Relaxed crystal structures

Cu2Sc2O5 (Pna21), relaxed in HSE06:
{"group": "Pna2_1", "cell": {"a": 10.438, "b": 3.222, "c": 12.013}, "sites": [["Cu", "4a", 0.0091, 0.1608, 0], ["Cu", "4a", 0.2404, 0.3457, 0.1096], ["Sc", "4a", 0.0393, 0.2787, 0.7198], ["Sc", "4a", 0.2108, 0.2789, 0.3901], ["O", "4a", 0.068, 0.2193, 0.1545], ["O", "4a", 0.0803, 0.77, 0.3574], ["O", "4a", 0.1247, 0.2113, 0.5547], ["O", "4a", 0.1698, 0.7824, 0.7521], ["O", "4a", 0.1816, 0.2858, 0.9549]]}

Cu2B2O5 (P-1), relaxed in HSE06:
{"group": "P-1", "cell": {"a": 3.417, "b": 6.101, "c": 9.539, "alpha": 102.49, "beta": 101.29, "gamma": 92.52}, "sites": [["Cu", "2i", 0.668, 0.2155, 0.3548], ["Cu", "2i", 0.2329, 0.3837, 0.1074], ["B", "2i", 0.6957, 0.6938, 0.3703], ["B", "2i", 0.3297, 0.8801, 0.1674], ["O", "2i", 0.1949, 0.6871, 0.0649], ["O", "2i", 0.267, 0.0955, 0.1646], ["O", "2i", 0.6592, 0.4848, 0.2786], ["O", "2i", 0.5746, 0.8711, 0.3033], ["O", "2i", 0.8235, 0.74, 0.5153]]}

Cu2AlO2(BO3) (P21/c), relaxed in HSE06:
{"group": "P2_1/c", "cell": {"a": 2.951, "b": 11.843, "c": 9.546, "beta": 97.2}, "sites": [["Cu", "2a", 0, 0, 0], ["Cu", "2d", 0.5, 0, 0.5], ["Cu", "4e", 0.0498, 0.2769, -0.0156], ["Al", "4e", 0.5546, 0.119, 0.2325], ["B", "4e", 0.5316, 0.3683, 0.2582], ["O", "4e", 0.5251, 0.0344, 0.8364], ["O", "4e", 0.103, 0.0902, 0.3606], ["O", "4e", 0.615, 0.2656, 0.3205], ["O", "4e", 1.0108, 0.1452, 0.1032], ["O", "4e", 0.4502, 0.3704, 0.1149]]}

Cu4Mg4NiO9 (C2/m), relaxed in HSE06:
{"group": "C2/m", "cell": {"a": 27.681, "b": 4.068, "c": 3.088, "beta": 93.12}, "sites": [["Ni", "2a", 0, 0, 0], ["Mg", "4i", 0.5538, 0, 0.4959], ["Cu", "4i", 0.1086, 0, 0.9426], ["Cu", "4i", 0.6684, 0, 0.3173], ["Mg", "4i", 0.2224, 0, 0.7636], ["O", "2b", 0, 0.5, 0], ["O", "4i", 0.0523, 0, 0.5469], ["O", "4i", 0.6062, 0, 1.0055], ["O", "4i", 0.1705, 0, 0.2572], ["O", "4i", 0.7247, 0, 0.7196]]}

Cu3Mg5CoO9 (P-1), relaxed in HSE06:
{"group": "P-1", "cell": {"a": 13.92, "b": 8.212, "c": 3.051, "alpha": 90.03, "beta": 90.09, "gamma": 81.5}, "sites": [["Cu", "1a", 0, 0, 0], ["Cu", "1c", 0, 0.5, 0], ["Cu", "2i", 0.1165, 0.2208, 0.3616], ["Cu", "2i", 0.1172, 0.7212, 0.3573], ["Co", "2i", 0.2291, 0.943, 0.7849], ["Mg", "2i", 0.2274, 0.4432, 0.7757], ["Mg", "2i", 0.3375, 0.1653, 0.2481], ["Mg", "2i", 0.3378, 0.6661, 0.2485], ["Mg", "2i", 0.4463, 0.8883, 0.7498], ["Mg", "2i", 0.4453, 0.3888, 0.7486], ["O", "2i", 0.0006, 0.2502, -0.0035], ["O", "2i", 0.1214, 0.9687, 0.2944], ["O", "2i", 0.1227, 0.4696, 0.2898], ["O", "2i", 0.2311, 0.1932, 0.7288], ["O", "2i", 0.2314, 0.6909, 0.7297], ["O", "2i", 0.3405, 0.9149, 0.2514], ["O", "2i", 0.3369, 0.4158, 0.2479], ["O", "2i", 0.4453, 0.1389, 0.7497], ["O", "2i", 0.446, 0.6384, 0.7503]]}

Cu4Mg4NiO9 (Imm2), relaxed in HSE06:
{"group": "Imm2", "cell": {"a": 27.691, "b": 4.06, "c": 3.099}, "sites": [["Ni", "2a", 0, 0, 0.0003], ["Mg", "4c", 0.5538, 0, 0.9701], ["Cu", "4c", 0.1084, 0, 0.8905], ["Cu", "4c", 0.6682, 0, 0.731], ["Mg", "4c", 0.2217, 0, 0.6562], ["O", "2b", 0, 0.5, 0.9986], ["O", "4c", 0.0522, 0, 0.521], ["O", "4c", 0.6059, 0, 0.4537], ["O", "4c", 0.1704, 0, 0.1723], ["O", "4c", 0.7242, 0, 0.1055]]}

Cu4Mg4NiO9 (Cm), relaxed in HSE06:
{"group": "Cm", "cell": {"a": 27.839, "b": 4.064, "c": 3.091, "beta": 96.29}, "sites": [["Mg", "2a", 0, 0, 0.985], ["Cu", "2a", 0.5555, 0, 0.4919], ["Cu", "2a", 0.4446, 0, 0.3823], ["Cu", "2a", 0.1145, 0, 0.895], ["Cu", "2a", 0.8852, 0, 0.6632], ["Mg", "2a", 0.6693, 0, 0.3713], ["Mg", "2a", 0.3311, 0, 0.0324], ["Ni", "2a", 0.2237, 0, 0.8941], ["Mg", "2a", 0.7758, 0, 0.4469], ["O", "2a", 0.5001, 0, 0.0688], ["O", "2a", 0.0526, 0, 0.5421], ["O", "2a", 0.9474, 0, 0.4388], ["O", "2a", 0.6173, 0, 0.8369], ["O", "2a", 0.3827, 0, 0.6014], ["O", "2a", 0.171, 0, 0.3204], ["O", "2a", 0.8289, 0, 0.9816], ["O", "2a", 0.723, 0, 0.8953], ["O", "2a", 0.2769, 0, 0.4462]]}
